Relaxed structures from a DFT study of Al(N(CH3)2)2Cp adsorbed on Al-terminated Al3Ti(110)

They can include metastable forms and reference structures, such as a clean host or a free molecule. Learned potentials proposed many of the starting structures, and made any amorphous part.

A slab (Al89C9H17N2Ti24), relaxed in rev-vdW-DF2 with the first 64 atoms held:
141
Lattice="13.8447 0 0 -3.1364 13.4847 0 0 0 27.5" pbc="T T F"
Al 2.4 0.843 6
Al 9.322 0.843 6
Al 0.277 2.528 6
Al 7.2 2.528 6
Al 5.077 4.214 6
Al 11.999 4.214 6
Al 2.954 5.9 6
Al 9.877 5.9 6
Al 0.832 7.585 6
Al 7.754 7.585 6
Al -1.291 9.271 6
Al 5.631 9.271 6
Al 3.509 10.956 6
Al 10.431 10.956 6
Al 1.386 12.642 6
Al 8.309 12.642 6
Al 0 0 7.355
Ti 6.922 0 7.355
Al 4.8 1.686 7.355
Ti 11.722 1.686 7.355
Ti 2.677 3.371 7.355
Al 9.599 3.371 7.355
Al 0.554 5.057 7.355
Ti 7.477 5.057 7.355
Ti -1.568 6.742 7.355
Al 5.354 6.742 7.355
Ti 3.232 8.428 7.355
Al 10.154 8.428 7.355
Al 1.109 10.114 7.355
Ti 8.031 10.114 7.355
Ti -1.014 11.799 7.355
Al 5.909 11.799 7.355
Al 2.4 0.843 8.71
Al 9.322 0.843 8.71
Al 0.277 2.528 8.71
Al 7.2 2.528 8.71
Al 5.077 4.214 8.71
Al 11.999 4.214 8.71
Al 2.954 5.9 8.71
Al 9.877 5.9 8.71
Al 0.832 7.585 8.71
Al 7.754 7.585 8.71
Al -1.291 9.271 8.71
Al 5.631 9.271 8.71
Al 3.509 10.956 8.71
Al 10.431 10.956 8.71
Al 1.386 12.642 8.71
Al 8.309 12.642 8.71
Ti 0 0 10.066
Al 6.922 0 10.066
Ti 4.8 1.686 10.066
Al 11.722 1.686 10.066
Al 2.677 3.371 10.066
Ti 9.599 3.371 10.066
Ti 0.554 5.057 10.066
Al 7.477 5.057 10.066
Al -1.568 6.742 10.066
Ti 5.354 6.742 10.066
Al 3.232 8.428 10.066
Ti 10.154 8.428 10.066
Ti 1.109 10.114 10.066
Al 8.031 10.114 10.066
Al -1.014 11.799 10.066
Ti 5.909 11.799 10.066
Al 2.403 0.836 11.413
Al 9.325 0.85 11.416
Al 0.281 2.529 11.361
Al 7.206 2.533 11.416
Al 5.079 4.21 11.413
Al 12.008 4.223 11.435
Al 2.951 5.899 11.406
Al 9.883 5.91 11.434
Al 0.824 7.581 11.426
Al 7.754 7.59 11.361
Al -1.293 9.263 11.427
Al 5.624 9.272 11.413
Al 3.506 10.956 11.41
Al 10.431 10.953 11.406
Al 1.386 12.639 11.41
Al 8.304 12.643 11.413
Ti 6.924 0.003 12.781
Ti 11.744 1.685 12.774
Ti 2.692 3.356 12.768
Ti 7.47 5.078 12.773
Ti 3.221 8.419 12.768
Ti 8.013 10.125 12.768
Ti -1.021 11.787 12.768
Al 0.562 5.024 12.93
Al 5.318 6.728 12.938
Ti 12.273 6.739 12.885
Al 10.12 8.429 12.931
Al 1.08 10.079 12.948
Al 10.702 13.447 12.938
Al 4.811 1.682 12.966
Al 9.655 3.441 13.043
Al 5.902 11.81 12.966
Al 0.333 2.441 13.956
Al 2.965 5.888 14.046
Al 7.655 7.62 13.955
Al 10.416 10.965 14.045
Al 2.424 0.802 14.054
Al 9.333 0.86 14.059
Al 7.213 2.543 14.058
Al 5.089 4.211 14.063
Al 0.827 7.547 14.122
Al -1.329 9.259 14.125
Al 5.586 9.286 14.054
Al 3.495 10.959 14.053
Al 1.391 12.63 14.052
Al 8.302 12.654 14.063
Al 12.103 4.143 14.172
Al 9.783 5.983 14.169
Al 11.984 6.379 15.722
H 0.68 5 15.926
H 10.041 8.525 15.935
N 12.467 4.478 16.154
N 10.021 6.402 16.152
H 1.919 8.991 16.277
H -0.203 10.666 16.268
H 0.395 3.321 16.439
H 8.479 7.848 16.451
C 0.897 8.719 16.538
C -0.232 9.609 16.531
H 10.733 3.305 16.593
C 0.038 4.365 16.551
H 9.288 4.437 16.568
C 9.578 7.747 16.558
H 12.27 2.557 17.021
C 11.725 3.518 17.002
C 9.26 5.447 16.988
H 8.197 5.749 17.004
C 0.485 7.499 17.064
C -1.326 8.927 17.053
H 11.545 9.367 17.247
H 1.138 6.656 17.266
C -0.939 7.557 17.327
H 0.167 4.641 17.614
H 9.82 7.934 17.622
H 11.625 3.879 18.041
H 9.629 5.423 18.028
H -1.412 6.965 18.121

A slab (Al89C9H17N2Ti24), relaxed in rev-vdW-DF2 with the first 64 atoms held:
141
Lattice="13.8447 0 0 -3.1364 13.4847 0 0 0 27.5" pbc="T T F"
Al 2.4 0.843 6
Al 9.322 0.843 6
Al 0.277 2.528 6
Al 7.2 2.528 6
Al 5.077 4.214 6
Al 11.999 4.214 6
Al 2.954 5.9 6
Al 9.877 5.9 6
Al 0.832 7.585 6
Al 7.754 7.585 6
Al -1.291 9.271 6
Al 5.631 9.271 6
Al 3.509 10.956 6
Al 10.431 10.956 6
Al 1.386 12.642 6
Al 8.309 12.642 6
Al 0 0 7.355
Ti 6.922 0 7.355
Al 4.8 1.686 7.355
Ti 11.722 1.686 7.355
Ti 2.677 3.371 7.355
Al 9.599 3.371 7.355
Al 0.554 5.057 7.355
Ti 7.477 5.057 7.355
Ti -1.568 6.742 7.355
Al 5.354 6.742 7.355
Ti 3.232 8.428 7.355
Al 10.154 8.428 7.355
Al 1.109 10.114 7.355
Ti 8.031 10.114 7.355
Ti -1.014 11.799 7.355
Al 5.909 11.799 7.355
Al 2.4 0.843 8.71
Al 9.322 0.843 8.71
Al 0.277 2.528 8.71
Al 7.2 2.528 8.71
Al 5.077 4.214 8.71
Al 11.999 4.214 8.71
Al 2.954 5.9 8.71
Al 9.877 5.9 8.71
Al 0.832 7.585 8.71
Al 7.754 7.585 8.71
Al -1.291 9.271 8.71
Al 5.631 9.271 8.71
Al 3.509 10.956 8.71
Al 10.431 10.956 8.71
Al 1.386 12.642 8.71
Al 8.309 12.642 8.71
Ti 0 0 10.066
Al 6.922 0 10.066
Ti 4.8 1.686 10.066
Al 11.722 1.686 10.066
Al 2.677 3.371 10.066
Ti 9.599 3.371 10.066
Ti 0.554 5.057 10.066
Al 7.477 5.057 10.066
Al -1.568 6.742 10.066
Ti 5.354 6.742 10.066
Al 3.232 8.428 10.066
Ti 10.154 8.428 10.066
Ti 1.109 10.114 10.066
Al 8.031 10.114 10.066
Al -1.014 11.799 10.066
Ti 5.909 11.799 10.066
Al 2.403 0.839 11.414
Al 9.325 0.846 11.418
Al 0.279 2.53 11.374
Al 7.204 2.528 11.415
Al 5.081 4.212 11.414
Al 2.955 5.898 11.38
Al 9.876 5.903 11.377
Al 7.752 7.587 11.415
Al -1.294 9.27 11.377
Al 5.628 9.273 11.416
Al 3.506 10.952 11.418
Al 10.429 10.957 11.402
Al 1.387 12.636 11.415
Al 8.306 12.645 11.417
Al 12.002 4.225 11.451
Al 0.821 7.579 11.456
Ti 11.742 1.694 12.782
Ti 2.689 3.362 12.772
Ti 7.482 5.06 12.779
Ti 12.249 6.761 12.821
Ti 3.225 8.406 12.787
Ti 8.017 10.127 12.776
Ti -1.018 11.79 12.774
Ti 3.788 13.481 12.785
Al 10.116 8.459 12.908
Al 10.708 13.47 12.947
Al 4.809 1.677 12.966
Al 9.637 3.404 12.996
Al 0.554 5.054 12.962
Al 5.37 6.748 12.956
Al 1.079 10.063 13.001
Al 5.904 11.802 12.973
Al 0.307 2.479 13.983
Al 2.999 5.885 13.993
Al 9.861 5.959 13.974
Al -1.362 9.271 13.985
Al 10.414 10.98 14.042
Al 2.416 0.821 14.061
Al 9.335 0.855 14.065
Al 7.212 2.526 14.06
Al 5.097 4.204 14.061
Al 7.741 7.605 14.067
Al 5.615 9.271 14.064
Al 3.499 10.939 14.066
Al 1.389 12.626 14.06
Al 8.304 12.659 14.065
Al 12.051 4.213 14.217
Al 0.822 7.529 14.23
Al -1.464 6.622 15.774
N 12.195 4.621 16.178
N 0.397 7.32 16.182
H 10.107 9.196 16.224
H 10.056 4.667 16.339
H 0.392 4.041 16.357
H -0.447 9.286 16.4
H 1.588 5.569 16.453
H 1.325 9.196 16.625
H 10.809 3.123 16.783
C 10.929 4.22 16.841
C 0.371 8.67 16.809
H 13.067 2.832 16.933
C -0.562 3.915 16.885
C 1.386 6.529 16.945
H 10.204 6.67 16.95
H 2.342 7.079 17.006
C 10.689 8.784 17.048
C 11.03 7.362 17.178
H -0.448 4.287 17.919
H 10.916 4.521 17.901
H 0.202 8.585 17.892
H 1.031 6.338 17.973
C 11.143 9.457 18.157
H 11.063 10.53 18.333
C 11.646 7.25 18.511
H 11.98 6.322 18.975
C 11.739 8.508 19.06
H -1.651 8.753 20.019

A slab (Al89C9H17N2Ti24), relaxed in rev-vdW-DF2 with the first 64 atoms held:
141
Lattice="13.8447 0 0 -3.1364 13.4847 0 0 0 27.5" pbc="T T F"
Al 2.4 0.843 6
Al 9.322 0.843 6
Al 0.277 2.528 6
Al 7.2 2.528 6
Al 5.077 4.214 6
Al 11.999 4.214 6
Al 2.954 5.9 6
Al 9.877 5.9 6
Al 0.832 7.585 6
Al 7.754 7.585 6
Al -1.291 9.271 6
Al 5.631 9.271 6
Al 3.509 10.956 6
Al 10.431 10.956 6
Al 1.386 12.642 6
Al 8.309 12.642 6
Al 0 0 7.355
Ti 6.922 0 7.355
Al 4.8 1.686 7.355
Ti 11.722 1.686 7.355
Ti 2.677 3.371 7.355
Al 9.599 3.371 7.355
Al 0.554 5.057 7.355
Ti 7.477 5.057 7.355
Ti -1.568 6.742 7.355
Al 5.354 6.742 7.355
Ti 3.232 8.428 7.355
Al 10.154 8.428 7.355
Al 1.109 10.114 7.355
Ti 8.031 10.114 7.355
Ti -1.014 11.799 7.355
Al 5.909 11.799 7.355
Al 2.4 0.843 8.71
Al 9.322 0.843 8.71
Al 0.277 2.528 8.71
Al 7.2 2.528 8.71
Al 5.077 4.214 8.71
Al 11.999 4.214 8.71
Al 2.954 5.9 8.71
Al 9.877 5.9 8.71
Al 0.832 7.585 8.71
Al 7.754 7.585 8.71
Al -1.291 9.271 8.71
Al 5.631 9.271 8.71
Al 3.509 10.956 8.71
Al 10.431 10.956 8.71
Al 1.386 12.642 8.71
Al 8.309 12.642 8.71
Ti 0 0 10.066
Al 6.922 0 10.066
Ti 4.8 1.686 10.066
Al 11.722 1.686 10.066
Al 2.677 3.371 10.066
Ti 9.599 3.371 10.066
Ti 0.554 5.057 10.066
Al 7.477 5.057 10.066
Al -1.568 6.742 10.066
Ti 5.354 6.742 10.066
Al 3.232 8.428 10.066
Ti 10.154 8.428 10.066
Ti 1.109 10.114 10.066
Al 8.031 10.114 10.066
Al -1.014 11.799 10.066
Ti 5.909 11.799 10.066
Al 2.402 0.838 11.415
Al 9.325 0.847 11.418
Al 0.28 2.529 11.373
Al 7.205 2.53 11.417
Al 5.082 4.212 11.415
Al 12.003 4.224 11.448
Al 2.954 5.897 11.376
Al 9.878 5.904 11.381
Al 7.752 7.588 11.396
Al -1.295 9.268 11.381
Al 5.626 9.273 11.416
Al 3.504 10.952 11.419
Al 10.428 10.957 11.397
Al 1.386 12.636 11.417
Al 8.305 12.646 11.416
Al 0.822 7.578 11.454
Ti 11.743 1.694 12.783
Ti 2.691 3.36 12.771
Ti 7.49 5.07 12.783
Ti 12.249 6.759 12.834
Ti 3.225 8.405 12.786
Ti 8.011 10.129 12.762
Ti -1.024 11.781 12.783
Ti 3.788 13.483 12.785
Al 10.11 8.46 12.899
Al 4.81 1.677 12.966
Al 9.64 3.406 13.001
Al 0.559 5.052 12.958
Al 5.37 6.747 12.956
Al 1.081 10.063 13.007
Al 5.9 11.805 12.97
Al 10.706 13.465 12.955
Al 0.313 2.475 13.979
Al 3.008 5.879 13.985
Al 9.864 5.967 13.996
Al 7.74 7.615 14.045
Al -1.362 9.264 13.994
Al 10.398 10.962 14.045
Al 2.418 0.817 14.061
Al 9.334 0.855 14.065
Al 7.215 2.53 14.062
Al 5.104 4.203 14.062
Al 5.614 9.275 14.061
Al 3.498 10.941 14.066
Al 1.388 12.625 14.062
Al 8.3 12.656 14.06
Al 12.059 4.203 14.206
Al 0.838 7.523 14.222
Al -1.467 6.625 15.731
N 12.209 4.609 16.173
N 0.446 7.27 16.186
H 0.397 3.981 16.341
H 10.074 4.583 16.293
H -0.067 9.341 16.327
H 1.542 5.448 16.358
H 10.868 3.079 16.79
C 10.949 4.181 16.824
H 1.583 8.942 16.843
H 13.047 2.804 16.92
C -0.557 3.882 16.872
C 1.399 6.392 16.895
H 7.964 8.307 16.876
C 0.536 8.588 16.856
H 9.604 10.445 16.85
H 2.386 6.885 16.964
C 9.049 8.273 16.979
C 9.92 9.409 16.971
C 9.803 7.142 17.21
C 11.209 8.977 17.197
C 11.224 7.51 17.291
H -1.783 9.633 17.336
H 9.391 6.15 17.363
H -0.429 4.248 17.907
H 10.909 4.503 17.879
H 1.057 6.173 17.922
H 0.198 8.53 17.905
H 11.816 7.058 18.106

A slab (Al89C9H17N2Ti24), relaxed in rev-vdW-DF2 with the first 64 atoms held:
141
Lattice="13.8447 0 0 -3.1364 13.4847 0 0 0 27.5" pbc="T T F"
Al 2.4 0.843 6
Al 9.322 0.843 6
Al 0.277 2.528 6
Al 7.2 2.528 6
Al 5.077 4.214 6
Al 11.999 4.214 6
Al 2.954 5.9 6
Al 9.877 5.9 6
Al 0.832 7.585 6
Al 7.754 7.585 6
Al -1.291 9.271 6
Al 5.631 9.271 6
Al 3.509 10.956 6
Al 10.431 10.956 6
Al 1.386 12.642 6
Al 8.309 12.642 6
Al 0 0 7.355
Ti 6.922 0 7.355
Al 4.8 1.686 7.355
Ti 11.722 1.686 7.355
Ti 2.677 3.371 7.355
Al 9.599 3.371 7.355
Al 0.554 5.057 7.355
Ti 7.477 5.057 7.355
Ti -1.568 6.742 7.355
Al 5.354 6.742 7.355
Ti 3.232 8.428 7.355
Al 10.154 8.428 7.355
Al 1.109 10.114 7.355
Ti 8.031 10.114 7.355
Ti -1.014 11.799 7.355
Al 5.909 11.799 7.355
Al 2.4 0.843 8.71
Al 9.322 0.843 8.71
Al 0.277 2.528 8.71
Al 7.2 2.528 8.71
Al 5.077 4.214 8.71
Al 11.999 4.214 8.71
Al 2.954 5.9 8.71
Al 9.877 5.9 8.71
Al 0.832 7.585 8.71
Al 7.754 7.585 8.71
Al -1.291 9.271 8.71
Al 5.631 9.271 8.71
Al 3.509 10.956 8.71
Al 10.431 10.956 8.71
Al 1.386 12.642 8.71
Al 8.309 12.642 8.71
Ti 0 0 10.066
Al 6.922 0 10.066
Ti 4.8 1.686 10.066
Al 11.722 1.686 10.066
Al 2.677 3.371 10.066
Ti 9.599 3.371 10.066
Ti 0.554 5.057 10.066
Al 7.477 5.057 10.066
Al -1.568 6.742 10.066
Ti 5.354 6.742 10.066
Al 3.232 8.428 10.066
Ti 10.154 8.428 10.066
Ti 1.109 10.114 10.066
Al 8.031 10.114 10.066
Al -1.014 11.799 10.066
Ti 5.909 11.799 10.066
Al 2.403 0.838 11.415
Al 9.325 0.848 11.419
Al 0.28 2.529 11.374
Al 7.205 2.53 11.417
Al 5.083 4.212 11.415
Al 2.954 5.897 11.376
Al 9.878 5.905 11.382
Al 7.752 7.588 11.396
Al -1.295 9.268 11.379
Al 5.627 9.273 11.416
Al 3.504 10.953 11.419
Al 10.428 10.957 11.397
Al 1.386 12.637 11.417
Al 8.305 12.646 11.416
Al 12.004 4.225 11.451
Al 0.822 7.579 11.451
Ti 11.744 1.696 12.785
Ti 2.691 3.36 12.771
Ti 7.492 5.07 12.783
Ti 12.252 6.764 12.835
Ti 3.227 8.405 12.784
Ti 8.011 10.129 12.762
Ti -1.023 11.782 12.783
Ti 3.788 13.483 12.785
Al 10.111 8.46 12.899
Al 4.81 1.677 12.966
Al 9.643 3.408 13.007
Al 0.56 5.054 12.958
Al 5.371 6.747 12.956
Al 1.083 10.065 13.002
Al 5.901 11.806 12.97
Al 10.707 13.467 12.955
Al 0.311 2.477 13.98
Al 3.011 5.878 13.984
Al 9.867 5.967 13.999
Al 7.741 7.615 14.044
Al -1.361 9.267 13.991
Al 10.398 10.963 14.045
Al 2.418 0.818 14.062
Al 9.335 0.856 14.066
Al 7.216 2.53 14.062
Al 5.106 4.203 14.062
Al 5.615 9.275 14.06
Al 3.499 10.941 14.066
Al 1.388 12.626 14.062
Al 8.3 12.657 14.061
Al 12.064 4.216 14.214
Al 0.85 7.529 14.214
Al -1.445 6.653 15.732
N 12.236 4.641 16.178
N 0.47 7.304 16.182
H 0.43 4.032 16.321
H 10.103 4.607 16.328
H -0.051 9.376 16.294
H 1.583 5.493 16.379
H 10.913 3.114 16.839
C 0.561 8.634 16.828
H 1.606 8.993 16.797
H 13.099 2.848 16.926
C -0.515 3.928 16.868
C 10.987 4.217 16.854
C 1.433 6.445 16.901
H 8.001 8.373 16.858
H 9.657 10.497 16.872
H 2.416 6.948 16.959
C 9.085 8.327 16.972
C 9.964 9.456 16.981
C 9.827 7.188 17.198
C 11.248 9.013 17.212
H 9.408 6.198 17.338
C 11.251 7.545 17.291
H -1.741 9.661 17.364
H -0.376 4.302 17.898
H 10.961 4.555 17.904
H 1.096 6.238 17.933
H 0.236 8.593 17.882
H 11.836 7.083 18.107
